Relaxed structures: Ru3Y on amorphous ZrO2

The learned potential PET-MAD made the oxide and the electrode by melting and quenching. DFT then relaxed the atoms toward forces of 0.1 eV/Å.

A periodic stack of oxide and electrode (O84Ru50Y16Zr42), relaxed in r2SCAN:
192
Lattice="10.5 0 0 0 10.5 0 0 0 25.3575" pbc="T T T"
Zr 1.868 1.95 0.076
Zr 2.188 7.522 0.295
O 0.613 8.691 0.406
Zr 9.756 10.128 0.448
Zr 7.514 2.786 0.578
O 3.241 3.56 0.624
Zr 9.887 5.077 0.615
O 3.296 0.687 0.832
O 6.012 9.697 0.881
O 1.15 5.984 1.082
O 0.781 3.425 1.302
O 3.738 6.075 1.418
O 8.694 1.164 1.537
O 6.025 4.197 1.507
O 0.791 0.808 1.583
O 3.177 8.632 1.645
O 6.133 1.655 1.707
O 6.244 7.102 1.787
O 8.658 3.947 1.926
O 8.591 9.031 1.89
Zr 2.367 4.634 2.185
O 9.322 6.372 2.215
Zr 7.091 10.371 2.421
Zr 7.419 5.616 2.531
Zr 2.338 10.295 2.634
Zr 10.375 2.225 2.932
Zr 4.428 7.505 2.922
O 3.799 1.104 3.334
Zr 5.541 2.803 3.291
O 3.748 3.677 3.323
Zr 9.531 7.933 3.539
O 0.788 8.939 3.46
O 5.796 9.107 3.633
O 1.133 3.825 3.793
O 6.89 4.187 4.013
O 2.954 6.435 4.036
O 6.552 1.048 4.053
O 1.279 1.135 4.054
O 3.335 9.101 4.238
O 9.106 1.79 4.342
O 7.963 6.597 4.325
O 5.496 6.65 4.477
O 8.329 9.324 4.684
Zr 4.746 0.107 4.84
Zr 2.76 2.479 4.865
O 0.158 6.732 4.851
Zr 1.749 7.959 5.227
O 4.875 2.314 5.316
Zr 6.73 8.064 5.435
Zr 7.928 0.876 5.686
O 3.071 4.2 5.831
Zr 0.945 4.889 5.781
Zr 7.557 4.92 5.809
Zr 4.076 5.936 5.903
O 3.144 0.686 6.059
O 6.199 10.1 6.242
O 0.996 2.781 6.324
Zr 0.97 0.397 6.479
O 7.509 2.795 6.494
O 9.464 4.816 6.521
O 5.787 4.942 6.791
O 7.701 6.858 6.849
O 5.175 7.72 6.81
O 9.411 0.689 7.044
Y 5.307 2.873 7.528
Ru 2.193 6.354 7.612
Y 9.556 2.897 7.743
Y 9.771 6.856 7.812
Ru 1.49 8.778 7.888
Y 4.264 9.513 7.854
Ru 1.889 3.582 8.291
Ru 2.093 1.073 8.556
Y 6.097 6.527 8.62
Y 9.682 10.17 9.231
Ru 3.523 4.993 9.453
Ru 6.907 0.751 9.764
Ru 3.012 7.42 9.87
Ru 4.593 1.065 10.015
Ru 0.491 2.171 10.214
Ru 8.247 2.806 10.239
Ru 5.513 3.592 10.269
Ru 2.196 9.967 10.345
Ru 2.938 2.709 10.546
Ru 8.707 7.229 10.537
Ru 0.626 7.963 10.529
Y 0.897 5.069 10.646
Ru 7.726 5.107 10.625
Ru 4.595 9.053 10.692
Ru 7.134 9.061 10.837
Ru 5.238 6.483 11.295
Ru 9.279 1.14 11.666
Ru 3.67 4.587 12.124
Ru 3.664 0.234 12.385
Ru 0.667 10.007 12.353
Y 6.466 1.299 12.544
Ru 1.48 2.078 12.547
Ru 6.179 4.258 12.497
Ru 10.216 7.298 12.748
Ru 8.719 9.428 12.772
Y 9.415 3.782 12.925
Y 2.797 7.676 12.852
Ru 5.516 9.054 12.981
Y 7.44 6.765 13.264
Ru 3.815 2.506 13.828
Ru 2.142 4.591 13.986
Ru 9.674 1.055 14.168
Ru 1.931 0.299 14.392
Ru 7.14 3.492 14.48
Ru 0.012 5.797 14.65
Ru 0.633 8.7 14.693
Ru 4.578 0.144 14.795
Ru 7.369 9.618 14.843
Y 4.889 5.27 14.896
Ru 1.145 2.611 15.096
Ru 2.387 6.632 15.43
Ru 5.238 8.187 15.357
Ru 8.872 7.94 15.477
Ru 8.277 5.491 15.682
Ru 7.498 1.333 15.808
Ru 9.412 3.196 15.769
Ru 2.921 9.094 16.014
Ru 5.088 2.339 16.094
Ru 2.915 1.358 16.485
Ru 6.696 3.888 16.968
Ru 6.611 6.71 16.979
Y 0.009 0.188 17.059
Ru 4.081 6.959 17.247
Y 0.397 7.172 17.309
Y 2.827 4.166 17.403
Y 5.822 10.009 17.497
O 1.96 0.776 18.328
Zr 8.048 2.076 18.395
Zr 2.614 9.279 18.634
O 0.405 8.998 18.693
O 2.528 7.126 18.801
O 9.977 1.525 18.977
O 6.592 6.535 19.131
O 6.808 0.69 19.178
O 1.298 3.95 19.153
O 4.135 4.701 19.218
O 10.213 6.484 19.198
O 4.442 9.868 19.293
O 8.277 3.873 19.539
Zr 6.173 4.487 19.495
Zr 1.284 2.008 19.761
Zr 9.841 4.829 20.2
Zr 3.124 5.972 20.351
Zr 10.49 8.051 20.549
Zr 5.332 0.642 20.571
O 3.334 1.659 20.582
O 8.529 8.646 20.611
O 5.932 2.774 20.821
Zr 6.851 7.371 20.893
O 1.81 9.222 20.955
O 4.483 7.184 21.275
O 1.336 6.469 21.397
O 6.304 9.462 21.421
O 9.086 6.262 21.47
O 0.292 3.801 21.66
O 2.958 4.413 21.729
O 6.572 5.467 21.66
O 0.947 1.342 21.76
Zr 3.275 2.459 22.415
O 8.374 3.701 22.413
O 8.317 1.159 22.464
O 10.176 9.094 22.49
Zr 8.15 9.643 22.458
O 5.063 1.136 22.608
Zr 1.424 10.048 22.728
Zr 6.549 2.788 22.787
Zr 1.438 5.129 22.942
Zr 9.922 2.431 22.999
O 7.369 7.628 23.058
Zr 8.101 5.625 23.23
Zr 4.251 7.601 23.216
O 4.608 3.465 23.613
O 2.884 0.901 23.776
O 1.565 3.179 23.757
O 2.593 8.607 23.814
O 10.204 5.511 23.954
O 5.285 9.134 23.992
O 2.932 6.088 24.101
O 0.233 0.784 24.314
O 6.807 4.204 24.397
O 6.586 1.558 24.54
O 5.419 6.612 24.542
O 8.27 9.496 24.568
Zr 4.9 0.423 24.792
O 9.277 3.144 24.855
Zr 4.802 4.756 25.225
O 8.137 6.275 25.316
Zr 6.884 8 25.252

A periodic stack of oxide and electrode (O84Ru50Y16Zr42), relaxed in r2SCAN:
192
Lattice="10.5 0 0 0 10.5 0 0 0 26.0375" pbc="T T T"
O 10.175 8.24 0.006
O 10.245 5.068 0.366
Zr 6.328 8.118 0.392
Zr 3.883 10.268 0.533
Zr 7.778 1.454 0.611
Zr 3.384 3.169 0.68
O 7.126 10.004 0.991
O 6.994 3.41 1.068
O 5.548 6.301 1.241
Zr 9.552 6.667 1.212
O 1.542 2.388 1.267
O 9.48 2.457 1.423
O 2.014 10.034 1.413
O 4.603 8.609 1.471
O 4.434 1.305 1.846
O 1.904 7.251 1.782
O 3.611 4.607 2.068
O 10.102 10.282 2.073
O 7.707 7.809 2.173
Zr 3.783 6.863 2.38
O 8.483 5.306 2.452
O 7.487 1.342 2.724
Zr 8.132 9.642 2.844
Zr 0.543 1.679 2.881
Zr 7.855 3.411 3.016
Zr 1.191 8.753 2.991
O 10.009 7.545 3.119
O 3.181 8.477 3.639
Zr 5.426 1.065 3.706
O 5.8 3.1 3.901
O 6.395 9.821 3.934
O 2.097 2.727 3.984
O 9.686 2.808 3.968
O 4.898 6.108 4.044
Zr 3.508 4.227 4.112
O 1.142 0.14 4.179
Zr 8.534 6.428 4.2
O 2.313 5.715 4.324
O 8.972 9.806 4.749
O 7.823 4.51 4.814
O 3.816 0.666 4.879
O 7.344 7.604 5.3
O 1.138 8.328 5.341
O 10.013 5.802 5.396
Zr 3.218 9.247 5.468
O 6.484 1.219 5.819
Zr 9.837 3.719 5.814
Zr 5.442 6.95 5.751
Zr 2.332 1.955 6.01
O 4.007 3.41 5.957
Zr 0.057 10.103 6.022
Zr 1.4 6.342 6.127
Zr 7.193 9.791 6.104
Zr 6.288 3.318 6.158
O 5.109 9.007 6.177
O 0.201 1.68 6.319
O 1.307 4.061 6.358
O 3.42 7.092 6.433
O 5.79 5.348 6.84
O 2.179 10.397 6.824
O 8.316 3.207 6.98
O 8.988 10.275 7.247
Ru 6.149 1.322 8.032
Ru 3.803 2.8 8.069
Y 3.942 5.652 8.287
Y 9.203 1.766 8.422
Ru 1.383 3.79 8.503
Y 3.822 10.405 8.526
Ru 6.382 4.162 8.677
Ru 9.234 7.55 8.665
Ru 6.837 9.159 8.829
Ru 0.999 6.252 8.864
Ru 6.97 6.637 9.435
Ru 9.205 5.227 9.688
Ru 2.451 2.051 10.215
Ru 5.007 2.47 10.162
Ru 8.858 9.653 10.162
Ru 5.104 8.01 10.289
Ru 0.623 8.284 10.306
Ru 7.009 0.844 10.373
Ru 2.902 7.084 10.529
Ru 0.655 0.424 10.622
Ru 10.447 3.198 10.666
Ru 7.43 3.399 10.784
Ru 2.33 4.518 10.789
Ru 5.237 4.914 10.901
Ru 2.74 9.595 10.967
Ru 8.708 7.307 11.111
Ru 4.886 0.176 11.485
Ru 0.498 5.937 11.552
Ru 9.132 1.426 11.749
Ru 6.447 6.745 12.146
Ru 7.053 9.295 12.114
Ru 8.852 4.77 12.171
Ru 9.881 9.276 12.429
Ru 4.41 8.475 12.705
Ru 6.709 1.687 12.817
Ru 1.476 7.851 12.776
Y 4.146 2.779 12.864
Y 3.566 5.834 13.213
Y 1.904 0.268 13.3
Ru 6.461 4.639 13.293
Y 0.745 3.752 13.575
Ru 8.485 3.098 13.946
Ru 5.041 0.06 14.072
Y 9.03 6.753 14.176
Y 8.519 0.183 14.402
Ru 0.326 8.795 14.848
Y 5.961 7.801 14.95
Ru 2.916 8.238 14.954
Ru 6.028 2.387 15.217
Ru 1.236 6.097 15.196
Ru 3.132 3.642 15.51
Ru 3.485 1.189 15.611
Ru 5.392 4.81 15.685
Ru 7.812 4.63 15.797
Ru 3.572 6.222 16.2
Ru 1.658 10.268 16.296
Ru 6.419 10.484 16.446
Ru 9.997 4.936 16.645
Ru 8.511 9.308 16.674
Y 8.159 2.196 17.145
Y 1.092 2.618 17.166
Y 0.736 7.554 17.416
Y 4.018 9.175 17.573
Ru 10.268 0.013 17.739
Y 7.677 6.788 17.846
Y 4.625 2.166 18.016
O 4.966 0.188 19.031
Zr 6.945 10.138 19.154
O 1.313 6.486 19.259
O 0.827 3.019 19.418
Zr 10.458 4.94 19.365
O 7.75 1.671 19.559
O 5.307 3.527 19.593
O 8.848 6.127 19.632
O 7.135 8.153 19.6
O 3.358 8.772 19.736
O 0.02 10.301 19.732
Zr 9.85 1.79 20.057
O 3.407 1.839 20.246
Zr 2.804 6.974 20.522
Zr 6.856 3.264 20.778
Zr 4.001 10.448 20.888
O 9.094 3.612 20.95
Zr 3.53 3.7 20.993
O 4.333 5.78 21.004
Zr 7.932 7.059 21.159
O 6.059 10.193 21.273
O 1.903 4.985 21.389
O 7.077 5.141 21.523
Zr 0.298 9.648 21.592
O 1.55 7.978 21.747
O 9.29 8.341 21.868
O 2.092 0.137 22.013
O 9.735 0.918 22.033
O 5.169 3.615 22.217
O 6.295 7.543 22.297
O 3.961 8.761 22.473
O 7.349 2.292 22.573
O 2.804 3.058 22.912
Zr 5.447 5.844 22.948
O 4.558 0.845 22.954
O 8.82 6.146 23.047
Zr 8.655 4.123 23.059
Zr 5.791 9.378 23.181
Zr 1.803 4.937 23.52
O 3.392 6.312 23.513
Zr 2.352 8.132 23.625
Zr 8.544 0.847 23.714
Zr 2.518 1.205 23.673
O 0.054 4.021 23.671
O 0.274 9.358 23.785
O 7.828 9.36 23.817
Zr 5.449 2.501 23.967
O 6.812 4.444 24.046
O 0.847 6.747 24.014
Zr 9.421 7.764 24.078
O 0.909 1.399 24.84
O 8.823 2.723 24.761
O 5.742 6.762 24.761
O 6.709 1.243 24.853
O 2.51 9.731 24.957
O 5.206 9.413 25.16
O 3.825 1.578 25.311
O 4.847 3.923 25.422
O 2.108 4.017 25.378
O 9.181 0.371 25.587
Zr 0.127 3.228 25.811
O 8.042 6.737 25.801
Zr 0.526 10.096 25.945
Zr 6.494 5.094 26.008

A periodic stack of oxide and electrode (O84Ru50Y16Zr42), relaxed in r2SCAN:
192
Lattice="10.5 0 0 0 10.5 0 0 0 25.4808" pbc="T T T"
O 3.425 2.927 0.047
O 4.1 9.904 0.048
O 8.604 3.906 0.07
Zr 3.227 8.109 0.124
Zr 7.339 2.183 0.212
O 0.013 0.675 0.431
O 5.436 1.402 0.733
Zr 1.514 2.088 0.731
O 4.299 6.343 0.768
O 7.916 0.388 0.91
O 6.227 4.019 0.966
O 1.857 6.857 1.222
O 9.987 5.931 1.309
O 6.159 8.736 1.257
O 7.448 6.341 1.413
O 1.273 3.976 1.558
Zr 4.542 3.224 1.676
O 8.939 8.747 1.71
O 2.911 1.099 1.919
Zr 8.466 4.648 2.058
O 8.299 2.484 2.245
Zr 4.761 10.328 2.151
Zr 9.46 0.343 2.262
O 3.567 8.569 2.265
Zr 0.162 7.489 2.454
O 0.494 1.724 2.745
O 3.486 4.478 2.91
Zr 7.074 7.855 2.865
Zr 3.498 6.575 2.965
O 0.589 9.508 2.982
O 5.283 1.955 3.068
O 5.561 6.56 3.287
O 6.281 9.77 3.471
Zr 1.846 0.523 3.738
Zr 1.298 4.119 3.746
O 9.752 4.122 3.706
O 1.427 6.282 3.662
O 9.03 7.064 3.676
O 7.031 4.286 3.815
O 8.595 0.548 4.139
O 3.765 0.133 4.223
Zr 8.123 2.593 4.358
O 2.43 2.499 4.479
Zr 4.479 2.109 4.863
O 6.935 7.911 5.022
Zr 5.897 5.582 5.134
O 3.775 6.416 5.06
Zr 7.024 10.01 5.346
O 6.513 1.581 5.54
O 1.083 0.298 5.721
Zr 8.803 7.35 5.715
O 4.843 3.932 5.798
O 1.413 4.541 5.864
O 9.366 2.511 5.973
O 7.896 5.528 5.95
O 0.169 6.91 6.411
O 8.866 9.386 6.372
Zr 2.274 6.487 6.517
O 3.8 1.4 6.665
Zr 9.894 0.714 6.911
Y 9.773 4.506 6.955
O 3.245 8.339 7.001
O 5.91 9.773 6.976
Zr 2.586 10.248 7.089
Y 2.482 3.146 7.295
Ru 5.168 4.532 7.793
Y 5.792 1.266 7.914
Ru 7.367 6.041 7.961
Y 5.254 8.105 8.326
Y 10.167 7.953 8.437
Ru 7.262 3.663 8.947
Ru 2.343 8.239 8.949
Ru 3.394 5.673 8.971
Ru 0.599 0.342 9.191
Ru 1.123 5.04 9.349
Ru 10.031 2.856 9.39
Ru 3.204 0.547 9.555
Ru 8.341 1.099 9.718
Ru 4.211 3.082 9.707
Ru 9.049 5.375 9.832
Ru 1.789 2.565 10.144
Ru 7.718 7.488 10.092
Ru 5.999 1.75 10.874
Y 5.953 5.029 10.906
Ru 0.69 7.061 10.893
Ru 9.511 9.295 10.853
Ru 7.037 9.95 10.903
Ru 4.545 9.598 10.963
Ru 3.376 7.179 11.074
Ru 1.9 9.278 11.244
Ru 8.278 3.264 11.256
Ru 0.188 4.381 11.57
Ru 2.898 4.458 11.572
Ru 6.031 7.771 11.835
Y 10.147 1.241 12.196
Y 3.192 1.453 12.341
Y 8.717 6.423 12.664
Ru 6.418 2.692 13.024
Ru 4.406 6.082 12.993
Ru 0.297 8.909 13.01
Ru 8.13 9.133 13.261
Ru 1.268 3.512 13.524
Y 1.511 6.379 13.562
Ru 3.371 8.559 13.551
Y 5.605 10.302 13.563
Ru 4.21 3.721 13.721
Ru 8.875 3.592 13.763
Ru 6.147 7.483 14.34
Ru 6.497 4.822 14.36
Ru 8.139 1.31 14.525
Ru 2.058 10.368 14.591
Ru 10.022 10.215 14.936
Ru 2.883 2.133 15.19
Ru 0.066 2.168 15.219
Ru 9.758 7.819 15.272
Ru 3.898 6.083 15.381
Ru 5.812 1.795 15.532
Ru 10.171 4.984 15.474
Ru 2.036 4.476 15.755
Ru 8.054 6.306 15.784
Ru 4.105 0.223 16.241
Ru 4.527 8.443 16.281
Ru 4.849 3.889 16.371
Y 7.362 9.461 16.357
Y 1.74 7.859 16.649
Y 8.03 3.379 16.671
Ru 5.906 6.274 16.816
Y 2.389 2.302 17.847
Y 9.131 7 18.227
Zr 5.778 1.219 18.309
O 7.447 10.46 18.359
O 7.299 2.706 18.653
O 2.539 4.4 18.811
Zr 4.612 4.448 18.839
O 0.779 7.1 18.765
O 5.312 6.414 18.896
Zr 4.626 8.389 18.97
O 4.288 2.349 19.283
O 7.446 7.981 19.295
O 10.351 3.076 19.437
Zr 0.779 4.97 19.447
O 10.33 10.26 19.438
O 8.918 5.303 19.63
O 4.959 10.274 19.688
Zr 8.391 9.809 20.02
Zr 8.303 3.36 20.196
O 3.009 7.815 20.169
O 2.212 0.036 20.28
O 6.309 4.507 20.439
Zr 1.123 8.757 20.351
Zr 6.888 6.482 20.578
Zr 0.451 1.356 20.75
O 9.631 8.204 20.765
O 8.695 1.31 20.868
O 2.192 2.438 20.897
Zr 3.862 1.12 20.997
O 5.93 1.883 21.302
O 1.334 5.285 21.278
O 5.331 7.48 21.411
O 3.858 4.864 21.657
O 7.198 9.718 21.689
O 8.059 6.516 22.141
Zr 3.107 6.712 22.087
O 0.094 2.982 22.171
O 7.847 3.476 22.235
O 1.273 7.782 22.167
O 0.339 10.458 22.197
Zr 5.531 3.742 22.348
Zr 7.342 1.13 22.573
Zr 2.049 3.75 22.609
Zr 9.748 7.36 22.721
O 4.383 10.457 22.683
O 3.785 2.557 22.789
Zr 5.643 8.828 22.957
Zr 9.366 3.691 23.632
O 3.953 7.772 23.635
O 5.896 5.049 23.736
O 2.328 5.537 23.794
O 6.094 2.3 23.916
O 10.071 5.691 23.902
O 8.691 1.737 24.062
O 9.323 8.807 24.061
O 6.685 10.281 24.11
Zr 0.561 10.224 24.185
O 2.129 0.99 24.422
O 6.648 7.665 24.356
Zr 4.241 1.199 24.474
O 0.855 3.44 24.534
O 1.469 8.663 24.873
Zr 6.041 5.982 25.443
Zr 7.723 9.077 25.444
Zr 1.023 5.338 25.468

A periodic stack of oxide and electrode (O84Ru50Y16Zr42), relaxed in r2SCAN:
192
Lattice="10.5 0 0 0 10.5 0 0 0 26.1475" pbc="T T T"
Zr 8.937 8.79 0.268
Zr 3.715 7.147 0.374
O 2.688 0.297 0.49
Zr 6.987 5.485 0.493
O 4.908 8.825 0.542
Zr 9.947 3.763 0.587
O 8.581 2.119 0.734
O 1.267 2.531 0.654
O 1.925 8.072 0.884
Zr 6.512 2.184 1.087
O 0.059 10.274 1.068
O 0.847 5 1.225
O 7.478 7.53 1.189
O 5.216 6.15 1.342
O 5.464 0.582 1.711
O 3.316 3.815 1.655
O 9.923 7.67 1.716
O 8.028 10.001 1.776
O 6.166 4.01 1.928
Zr 1.96 9.752 2.026
O 8.393 5.094 2.095
Zr 6.191 9.182 2.153
Zr 1.106 6.604 2.286
Zr 9.421 1.036 2.432
O 3.185 6.741 2.502
O 10.144 2.966 2.614
Zr 1.798 2.934 2.72
Zr 4.41 4.986 2.939
O 7.537 1.962 3.103
Zr 8.485 6.952 3.118
O 3.813 9.456 3.134
O 1.037 0.817 3.171
O 3.366 1.906 3.53
O 6.525 7.748 3.585
O 2.204 4.718 3.721
O 1.431 8.435 3.738
Zr 7.444 3.986 3.779
O 10.408 6.291 3.869
O 6.321 10.242 4.114
O 5.53 3.884 4.346
Zr 4.313 0.513 4.485
O 9.342 0.634 4.483
Zr 3.463 7.76 4.462
O 4.507 6.19 4.628
O 7.984 5.659 4.735
O 8.79 8.27 4.773
Zr 7.48 1.14 5.142
Zr 0.762 0.8 5.247
O 1.052 2.8 5.377
Zr 0.167 7.693 5.386
Zr 6.771 8.493 5.516
O 7.724 3.047 5.628
Zr 1.657 4.704 5.645
O 4.622 8.967 5.732
O 2.728 0.458 5.828
O 5.465 1.481 5.942
O 2.178 7.223 6.045
O 3.389 4.061 6.345
O 0.44 9.559 6.276
O 0.047 5.779 6.421
Zr 5.384 3.562 6.571
O 7.493 10.194 6.625
Zr 8.472 5.56 7.018
O 7.252 7.402 7.071
O 6.526 4.983 7.222
Y 2.65 9.225 7.367
Y 2.561 2.303 7.549
Y 9.437 9.853 7.998
Y 5.655 0.444 8.093
Y 0.968 6.397 8.561
Y 5.849 6.478 8.728
Ru 8.569 7.373 8.87
Ru 4.853 2.959 9.258
Ru 0.281 3.379 9.281
Ru 1.023 0.906 9.37
Ru 3.829 8.355 9.83
Ru 3.543 0.371 9.9
Ru 9.137 5.1 9.948
Ru 1.327 8.94 9.878
Y 8.162 2.307 10.132
Ru 3.283 5.101 10.138
Ru 2.604 2.809 10.422
Ru 9.748 10.144 10.89
Ru 9.992 7.447 11.001
Y 6.859 9.449 11.037
Ru 5.854 4.296 11.113
Ru 0.81 4.882 11.17
Ru 5.442 1.646 11.339
Ru 2.195 6.996 11.332
Ru 7.553 6.506 11.362
Ru 4.906 6.728 11.436
Ru 0.628 1.827 11.693
Ru 4.237 9.601 12.108
Ru 8.066 4.188 12.304
Ru 3.087 1.334 12.471
Y 1.335 9.508 12.799
Ru 8.758 8.476 12.924
Y 3.505 4.239 13.149
Ru 0.025 3.729 13.18
Ru 9.441 6.073 13.193
Y 8.81 1.207 13.373
Ru 3.526 7.444 13.411
Ru 6.247 2.934 13.516
Ru 6.199 5.727 13.481
Ru 5.973 8.134 13.533
Ru 5.735 0.601 13.722
Ru 1.342 6.152 13.726
Ru 1.355 1.865 14.205
Ru 8.331 4.303 14.817
Ru 7.469 9.734 14.761
Ru 4 9.474 14.866
Ru 3.681 1.49 15.102
Ru 7.799 6.934 15.058
Ru 10.015 8.762 15.066
Ru 1.233 4.178 15.358
Ru 2.102 7.759 15.473
Ru 5.96 4.537 15.594
Ru 1.346 10.396 15.603
Ru 10.234 6.405 15.741
Ru 9.744 2.616 15.771
Ru 3.806 3.805 16.093
Ru 9.43 0.324 16.323
Y 6.666 1.869 16.402
Y 4.949 7.027 16.37
Ru 5.832 9.721 16.69
Ru 2.28 5.573 16.912
Ru 8.067 8.585 16.881
Ru 3.322 10.094 17.28
Y 1.712 2.071 17.383
Y 9.21 4.872 17.712
Y 0.695 8.592 17.916
O 3.841 9.307 19.173
Zr 6.001 9.524 19.266
O 2.383 2.546 19.495
O 7.743 5.282 19.474
O 0.039 4.635 19.643
Zr 2.126 4.562 19.643
O 1.638 7.341 19.614
O 5.627 7.474 19.682
O 10.279 9.435 19.732
Zr 3.088 0.632 19.972
O 3.807 5.66 20.058
O 7.551 0.137 20.159
O 5.039 0.747 20.399
Zr 3.613 7.694 20.394
Zr 5.949 5.49 20.498
O 8.484 2.572 20.621
O 5.709 3.505 20.588
Zr 9.499 0.508 20.837
Zr 8.971 4.568 20.947
Zr 0.482 8.029 21.138
Zr 6.643 1.844 21.175
O 2.248 9.694 21.239
O 0.458 1.722 21.614
O 2.05 4.412 21.904
O 9.827 6.53 21.875
O 4.549 8.54 21.974
O 7.262 5.184 22.102
O 10.121 9.521 22.194
O 2.119 7.339 22.306
O 7.23 8.191 22.396
O 4.904 5.993 22.508
O 8.176 0.677 22.68
O 9.552 4.062 22.866
Zr 0.893 3.105 22.95
O 6.64 2.575 23.112
Zr 2.904 9.179 23.145
Zr 3.004 5.697 23.437
Zr 8.552 9.23 23.426
Zr 6.003 4.453 23.616
Zr 5.75 7.95 23.661
O 4.07 3.963 23.91
Zr 9.851 5.888 23.905
O 4.604 9.938 24.057
O 1.085 5.061 24.231
O 2.079 2.166 24.345
O 1.506 9.949 24.293
O 3.632 7.565 24.401
Zr 8.058 1.817 24.485
O 9.664 7.82 24.632
O 10.055 2.527 24.823
O 6.215 6.184 24.829
O 7.206 8.808 24.947
O 9.26 0.023 25.037
Zr 0.771 0.824 25.448
O 6.634 0.922 25.523
O 6.918 3.668 25.477
O 8.979 5.245 25.628
O 3.139 5.457 25.622
Zr 3.034 3.417 25.77
Zr 4.632 0.251 25.867
O 4.606 2.298 26.096
